Relaxed structures from a DFT study of these cases:
- S in place of one Si atom in the top plane of the Ni/Si-terminated NiSi(111) surface; axes b < a < c
- S in place of one Si atom 0.3 Å below the Ni/Si-terminated NiSi(111) surface; axes b < a < c
- S in place of one Si atom 2.5 Å below the Ni/Si-terminated NiSi(111) surface; axes b < a < c
- S in place of one Si atom 4.9 Å below the Ni/Si-terminated NiSi(111) surface; axes b < a < c

They can include metastable forms, forms that only their symmetry keeps from distorting, and reference structures, such as a clean host or a free molecule. Many lattices were held, and may come from another functional. Learned potentials proposed many of the starting structures, and made any amorphous part.

A slab (36 Ni, 1 S and 39 Si atoms), relaxed in rev-vdW-DF2 with the first 26 atoms held:
76
Lattice="10.154 0 0 -0.47 7.5943 0 0 0 24.3" pbc="T T F"
Si 8.977 0.833 5.5
Si 3.665 4.63 5.5
Ni 1.128 0.699 5.714
Ni 5.97 4.496 5.714
Si 5.958 2.223 5.849
Si 0.646 6.02 5.849
Si 3.379 1.497 5.925
Si 8.221 5.294 5.925
Ni 8.209 3.022 6.06
Ni 2.897 6.819 6.06
Si 0.36 2.887 6.274
Si 5.202 6.684 6.274
Ni 7.278 0.711 7.01
Ni 1.966 4.508 7.01
Ni 4.285 3.147 7.279
Ni 9.127 6.944 7.279
Si 1.049 0.97 8.015
Si 5.891 4.768 8.015
Ni 3.354 0.836 8.229
Ni 8.196 4.633 8.229
Si 5.605 1.635 8.44
Si 8.184 2.361 8.365
Si 0.293 5.432 8.44
Si 2.872 6.158 8.365
Ni 0.281 3.159 8.575
Ni 5.123 6.956 8.575
Si 2.586 3.024 8.787
Si 7.427 6.819 8.773
Ni 9.507 0.851 9.55
Ni 4.19 4.647 9.553
Ni 6.491 3.293 9.805
Ni 1.188 7.09 9.799
Si 3.247 1.137 10.527
Si 8.087 4.929 10.515
Ni 0.256 4.797 10.741
Ni 5.566 1.009 10.763
Si 7.82 1.776 10.939
Si 0.226 2.529 10.878
Si 5.058 6.328 10.882
Si 2.5 5.568 10.964
Ni 2.482 3.3 11.125
Ni 7.318 7.092 11.093
Si 4.795 3.18 11.34
Si 9.636 6.964 11.301
Ni 1.528 1.021 12.032
Ni 6.38 4.809 12.027
Ni 8.702 3.462 12.264
Ni 3.369 7.258 12.28
Si 5.418 1.274 13.09
Si 0.149 5.07 13.071
Ni 7.727 1.128 13.212
Ni 2.462 4.938 13.296
Si 4.704 5.753 13.435
Si 7.248 6.454 13.424
Si 9.971 1.941 13.47
Si 2.428 2.646 13.451
Ni 9.487 7.265 13.568
Ni 4.687 3.478 13.652
Si 7.008 3.304 13.766
Si 1.646 7.126 13.774
Ni 3.738 1.147 14.625
Ni 8.597 4.958 14.565
Ni 0.701 3.593 14.847
Ni 5.588 7.39 14.865
Si 7.565 1.377 15.614
Si 2.178 5.211 15.637
Ni 9.949 1.347 15.713
Ni 4.527 5.238 15.68
Ni 6.663 3.61 15.946
Si 9.427 6.692 15.93
Si 2.041 2.124 16.021
Si 4.427 3.002 16.001
Si 6.933 5.886 16.008
Ni 1.465 7.409 15.999
Si 8.955 3.358 16.268
S 3.775 7.238 16.363

A slab (36 Ni, 1 S and 39 Si atoms), relaxed in rev-vdW-DF2 with the first 26 atoms held:
76
Lattice="10.154 0 0 -0.47 7.5943 0 0 0 24.3" pbc="T T F"
Si 8.977 0.833 5.5
Si 3.665 4.63 5.5
Ni 1.128 0.699 5.714
Ni 5.97 4.496 5.714
Si 5.958 2.223 5.849
Si 0.646 6.02 5.849
Si 3.379 1.497 5.925
Si 8.221 5.294 5.925
Ni 8.209 3.022 6.06
Ni 2.897 6.819 6.06
Si 0.36 2.887 6.274
Si 5.202 6.684 6.274
Ni 7.278 0.711 7.01
Ni 1.966 4.508 7.01
Ni 4.285 3.147 7.279
Ni 9.127 6.944 7.279
Si 1.049 0.97 8.015
Si 5.891 4.768 8.015
Ni 3.354 0.836 8.229
Ni 8.196 4.633 8.229
Si 5.605 1.635 8.44
Si 8.184 2.361 8.365
Si 0.293 5.432 8.44
Si 2.872 6.158 8.365
Ni 0.281 3.159 8.575
Ni 5.123 6.956 8.575
Si 2.586 3.022 8.781
Si 7.427 6.82 8.773
Ni 9.509 0.85 9.548
Ni 4.188 4.656 9.556
Ni 6.492 3.295 9.799
Ni 1.187 7.091 9.799
Si 3.251 1.125 10.537
Si 8.078 4.935 10.514
Ni 0.246 4.796 10.739
Ni 5.568 1.005 10.768
Si 7.821 1.775 10.926
Si 0.228 2.528 10.877
Si 5.048 6.33 10.903
Si 2.494 5.58 10.981
Ni 2.478 3.309 11.103
Ni 7.318 7.093 11.092
Si 4.791 3.178 11.32
Si 9.636 6.965 11.299
Ni 1.53 1.012 12.031
Ni 6.371 4.815 12.03
Ni 8.689 3.462 12.251
Ni 3.37 7.248 12.319
Si 5.435 1.287 13.093
Si 0.13 5.061 13.067
Ni 7.75 1.149 13.198
Ni 2.448 4.938 13.298
Si 2.398 2.665 13.415
Si 7.244 6.466 13.41
Si 9.977 1.945 13.462
Si 4.679 5.749 13.508
Ni 4.672 3.489 13.611
Ni 9.492 7.255 13.57
Si 6.999 3.316 13.765
Si 1.649 7.128 13.824
Ni 3.691 1.173 14.52
Ni 8.572 4.973 14.567
Ni 5.617 7.394 14.798
Ni 0.701 3.584 14.872
Si 7.547 1.364 15.6
Si 2.108 5.172 15.624
Ni 9.922 1.332 15.7
Ni 4.575 5.118 15.734
Si 4.555 2.828 15.894
Si 9.337 6.7 15.95
Si 2.059 2.057 15.971
Ni 6.708 3.601 15.956
Si 6.839 5.894 15.993
Ni 1.373 7.389 16.046
Si 8.963 3.338 16.255
S 3.225 6.389 17.01

A slab (36 Ni, 1 S and 39 Si atoms), relaxed in rev-vdW-DF2 with the first 26 atoms held:
76
Lattice="10.154 0 0 -0.47 7.5943 0 0 0 24.3" pbc="T T F"
Si 8.977 0.833 5.5
Si 3.665 4.63 5.5
Ni 1.128 0.699 5.714
Ni 5.97 4.496 5.714
Si 5.958 2.223 5.849
Si 0.646 6.02 5.849
Si 3.379 1.497 5.925
Si 8.221 5.294 5.925
Ni 8.209 3.022 6.06
Ni 2.897 6.819 6.06
Si 0.36 2.887 6.274
Si 5.202 6.684 6.274
Ni 7.278 0.711 7.01
Ni 1.966 4.508 7.01
Ni 4.285 3.147 7.279
Ni 9.127 6.944 7.279
Si 1.049 0.97 8.015
Si 5.891 4.768 8.015
Ni 3.354 0.836 8.229
Ni 8.196 4.633 8.229
Si 5.605 1.635 8.44
Si 8.184 2.361 8.365
Si 0.293 5.432 8.44
Si 2.872 6.158 8.365
Ni 0.281 3.159 8.575
Ni 5.123 6.956 8.575
Si 2.583 3.021 8.766
Si 7.429 6.821 8.777
Ni 4.19 4.655 9.544
Ni 9.504 0.857 9.564
Ni 6.511 3.298 9.804
Ni 1.17 7.092 9.801
Si 3.235 1.14 10.524
Si 8.102 4.93 10.534
Ni 5.554 1.005 10.717
Ni 0.261 4.803 10.782
Si 0.221 2.527 10.904
Si 2.507 5.591 10.934
Si 5.062 6.334 10.874
Si 7.802 1.767 10.996
Ni 2.472 3.309 11.076
Ni 7.308 7.101 11.095
Si 4.789 3.179 11.291
Si 9.626 6.98 11.336
Ni 1.544 1.018 12.045
Ni 6.378 4.827 12.032
Ni 8.698 3.443 12.293
Ni 3.381 7.263 12.29
Si 5.466 1.323 13.016
Si 0.101 5.086 13.121
Ni 2.413 4.935 13.186
Ni 7.771 1.17 13.37
Si 2.38 2.692 13.415
Si 4.645 5.715 13.432
Si 7.268 6.493 13.426
Si 10.01 1.905 13.5
Ni 4.668 3.476 13.57
Ni 9.505 7.232 13.604
Si 6.969 3.364 13.772
Si 1.648 7.108 13.804
Ni 3.74 1.218 14.497
Ni 8.517 4.931 14.564
Ni 5.447 7.42 14.725
Ni 0.693 3.599 14.891
Si 2.263 5.139 15.609
Ni 9.787 1.243 15.711
Ni 4.632 5.196 15.716
Si 7.264 1.406 15.754
Si 4.439 2.965 15.936
Si 6.872 5.96 15.891
Si 1.993 2.013 15.972
Ni 6.679 3.645 16
Ni 1.41 7.354 15.974
Si 8.933 3.315 16.123
Si 3.629 7.189 16.185
S 7.934 7.591 17.076

A slab (36 Ni, 1 S and 39 Si atoms), relaxed in rev-vdW-DF2 with the first 26 atoms held:
76
Lattice="10.154 0 0 -0.47 7.5943 0 0 0 24.3" pbc="T T F"
Si 8.977 0.833 5.5
Si 3.665 4.63 5.5
Ni 1.128 0.699 5.714
Ni 5.97 4.496 5.714
Si 5.958 2.223 5.849
Si 0.646 6.02 5.849
Si 3.379 1.497 5.925
Si 8.221 5.294 5.925
Ni 8.209 3.022 6.06
Ni 2.897 6.819 6.06
Si 0.36 2.887 6.274
Si 5.202 6.684 6.274
Ni 7.278 0.711 7.01
Ni 1.966 4.508 7.01
Ni 4.285 3.147 7.279
Ni 9.127 6.944 7.279
Si 1.049 0.97 8.015
Si 5.891 4.768 8.015
Ni 3.354 0.836 8.229
Ni 8.196 4.633 8.229
Si 5.605 1.635 8.44
Si 8.184 2.361 8.365
Si 0.293 5.432 8.44
Si 2.872 6.158 8.365
Ni 0.281 3.159 8.575
Ni 5.123 6.956 8.575
Si 2.585 3.022 8.774
Si 7.429 6.819 8.767
Ni 4.192 4.648 9.547
Ni 9.507 0.85 9.567
Ni 6.495 3.293 9.801
Ni 1.163 7.086 9.818
Si 3.227 1.14 10.514
Si 8.085 4.937 10.521
Ni 5.556 1.006 10.734
Ni 0.244 4.803 10.777
Si 7.809 1.774 10.947
Si 0.223 2.526 10.893
Si 2.498 5.572 10.937
Si 5.054 6.327 10.872
Ni 2.466 3.298 11.095
Ni 7.299 7.097 11.077
Si 4.783 3.171 11.305
Si 9.615 6.971 11.374
Ni 6.363 4.811 12.012
Ni 1.526 1.009 12.057
Ni 3.392 7.27 12.244
Ni 8.689 3.459 12.272
Si 5.439 1.3 13.052
Si 0.12 5.045 13.116
Ni 7.737 1.138 13.232
Ni 2.443 4.916 13.212
Si 2.384 2.664 13.429
Si 4.681 5.754 13.443
Si 7.269 6.459 13.386
Si 9.965 1.926 13.48
Ni 4.658 3.471 13.589
Si 1.714 7.074 13.746
Ni 9.534 7.224 13.688
Si 6.998 3.36 13.784
Ni 3.732 1.157 14.525
Ni 8.57 4.999 14.659
Ni 5.531 7.422 14.841
Ni 0.687 3.564 14.892
Si 7.473 1.441 15.596
Si 2.209 5.151 15.603
Ni 9.874 1.33 15.721
Ni 4.549 5.146 15.653
Si 6.758 5.892 15.913
Ni 1.361 7.431 15.914
Si 2.1 2.117 16.027
Si 4.484 2.906 15.953
Ni 6.678 3.635 15.983
S 9.42 6.8 16.122
Si 3.617 7.164 16.242
Si 8.958 3.345 16.296

A slab (36 Ni, 1 S and 39 Si atoms), relaxed in rev-vdW-DF2 with the first 26 atoms held:
76
Lattice="10.154 0 0 -0.47 7.5943 0 0 0 24.3" pbc="T T F"
Si 8.977 0.833 5.5
Si 3.665 4.63 5.5
Ni 1.128 0.699 5.714
Ni 5.97 4.496 5.714
Si 5.958 2.223 5.849
Si 0.646 6.02 5.849
Si 3.379 1.497 5.925
Si 8.221 5.294 5.925
Ni 8.209 3.022 6.06
Ni 2.897 6.819 6.06
Si 0.36 2.887 6.274
Si 5.202 6.684 6.274
Ni 7.278 0.711 7.01
Ni 1.966 4.508 7.01
Ni 4.285 3.147 7.279
Ni 9.127 6.944 7.279
Si 1.049 0.97 8.015
Si 5.891 4.768 8.015
Ni 3.354 0.836 8.229
Ni 8.196 4.633 8.229
Si 5.605 1.635 8.44
Si 8.184 2.361 8.365
Si 0.293 5.432 8.44
Si 2.872 6.158 8.365
Ni 0.281 3.159 8.575
Ni 5.123 6.956 8.575
Si 2.585 3.023 8.774
Si 7.425 6.817 8.767
Ni 9.501 0.849 9.549
Ni 4.195 4.644 9.549
Ni 6.499 3.296 9.816
Ni 1.176 7.093 9.813
Si 3.234 1.145 10.514
Si 8.088 4.947 10.514
Ni 5.551 1.002 10.757
Ni 0.256 4.801 10.76
Si 7.806 1.759 10.938
Si 0.219 2.519 10.887
Si 2.512 5.564 10.916
Si 5.059 6.318 10.888
Ni 2.465 3.302 11.103
Ni 7.297 7.094 11.085
Si 4.788 3.17 11.325
Si 9.612 6.975 11.326
Ni 6.384 4.819 12.043
Ni 1.525 1.029 12.058
Ni 8.662 3.452 12.245
Ni 3.378 7.245 12.26
Si 5.443 1.28 13.092
Si 0.082 5.023 13.065
Ni 7.748 1.14 13.239
Ni 2.414 4.977 13.248
Si 2.385 2.731 13.431
Si 7.278 6.481 13.415
Si 9.967 1.988 13.495
Si 4.707 5.744 13.472
Ni 4.661 3.465 13.615
Ni 9.546 7.275 13.632
Si 6.993 3.326 13.786
S 1.722 7.135 13.752
Ni 3.703 1.183 14.568
Ni 8.574 4.993 14.582
Ni 0.711 3.655 14.894
Ni 5.562 7.413 14.872
Si 7.531 1.406 15.64
Ni 9.906 1.401 15.718
Si 2.274 5.13 15.724
Ni 4.608 5.18 15.706
Ni 1.372 7.403 15.896
Si 2.028 2.11 16.013
Si 4.446 2.944 15.979
Ni 6.66 3.612 15.971
Si 6.887 5.901 16.025
Si 9.266 6.768 16.002
Si 8.931 3.387 16.281
Si 3.661 7.172 16.303

A slab (36 Ni, 1 S and 39 Si atoms), relaxed in rev-vdW-DF2 with the first 26 atoms held:
76
Lattice="10.154 0 0 -0.47 7.5943 0 0 0 24.3" pbc="T T F"
Si 8.977 0.833 5.5
Si 3.665 4.63 5.5
Ni 1.128 0.699 5.714
Ni 5.97 4.496 5.714
Si 5.958 2.223 5.849
Si 0.646 6.02 5.849
Si 3.379 1.497 5.925
Si 8.221 5.294 5.925
Ni 8.209 3.022 6.06
Ni 2.897 6.819 6.06
Si 0.36 2.887 6.274
Si 5.202 6.684 6.274
Ni 7.278 0.711 7.01
Ni 1.966 4.508 7.01
Ni 4.285 3.147 7.279
Ni 9.127 6.944 7.279
Si 1.049 0.97 8.015
Si 5.891 4.768 8.015
Ni 3.354 0.836 8.229
Ni 8.196 4.633 8.229
Si 5.605 1.635 8.44
Si 8.184 2.361 8.365
Si 0.293 5.432 8.44
Si 2.872 6.158 8.365
Ni 0.281 3.159 8.575
Ni 5.123 6.956 8.575
Si 2.587 3.021 8.775
Si 7.418 6.824 8.777
Ni 9.497 0.865 9.568
Ni 4.204 4.654 9.56
Ni 6.48 3.289 9.802
Ni 1.197 7.088 9.822
Si 3.251 1.156 10.53
Si 8.048 4.894 10.51
Ni 5.564 1.015 10.758
Ni 0.238 4.835 10.786
Si 0.208 2.572 10.903
Si 2.543 5.57 10.943
Si 5.089 6.343 10.891
Si 7.805 1.799 10.964
Ni 2.462 3.302 11.099
Ni 7.337 7.1 11.119
Si 4.787 3.186 11.33
S 9.685 7.001 11.281
Ni 1.523 1.04 12.062
Ni 6.376 4.83 12.056
Ni 8.684 3.497 12.286
Ni 3.377 7.271 12.274
Si 5.439 1.292 13.087
Si 0.143 5.031 13.148
Ni 7.741 1.156 13.24
Ni 2.425 4.944 13.221
Si 2.4 2.673 13.443
Si 9.966 1.982 13.528
Si 4.66 5.772 13.503
Si 7.221 6.483 13.452
Ni 4.665 3.487 13.607
Ni 9.494 7.273 13.565
Si 6.985 3.327 13.804
Si 1.683 7.126 13.819
Ni 3.749 1.187 14.575
Ni 8.572 4.988 14.581
Ni 0.753 3.613 14.93
Ni 5.578 7.428 14.891
Si 7.572 1.404 15.647
Si 2.27 5.2 15.643
Ni 4.642 5.178 15.728
Ni 9.956 1.386 15.754
Si 9.384 6.74 15.904
Si 4.51 2.941 15.975
Ni 6.721 3.629 15.999
Si 6.917 5.922 16.039
Ni 1.431 7.423 16.017
Si 2.109 2.109 16.062
Si 8.985 3.384 16.297
Si 3.691 7.185 16.28
